Relaxed surfaces of HgWSe2 (P-6m2)

Miller indices refer to the conventional cell with roughly a = 3.3 Å, c = 9.7 Å. A slab's termination, or an adsorbate's site, needn't be the most stable one. Unless it was free, the lattice is the bulk crystal's, which may come from another functional.

A (0001) slab (2 Hg, 4 Se and 2 W atoms), relaxed in r2SCAN+rVV10 with the first 3 atoms held:
8
Lattice="3.2969 0 0 -1.6484 2.8552 0 0 0 30.7742" pbc="T T F"
W 0 1.903 12.159
Se 0 0 13.827
Hg 0 1.903 16.947
Hg 0 1.903 7.37
Se 0 0 10.49
Se 0 0 20.068
W 0 1.903 21.736
Se 0 0 23.402

A (0001) slab (4 Hg, 8 Se and 4 W atoms), relaxed in r2SCAN+rVV10:
16
Lattice="3.2969 0 0 0 5.7103 0 0 0 33.8944" pbc="T T F"
Hg 1.648 4.715 7.44
Se 0 0.011 10.494
Se 1.648 2.861 10.49
W 0 1.913 12.161
W 1.648 4.766 12.158
Se 0 0.008 13.828
Se 1.648 2.865 13.829
Hg 0 1.896 16.945
Hg 1.648 4.751 16.949
Se 0 0.01 20.066
Se 1.648 2.863 20.067
W 0 1.911 21.737
W 1.648 4.768 21.733
Se 0 0.006 23.404
Se 1.648 2.866 23.4
Hg 0 1.86 26.454
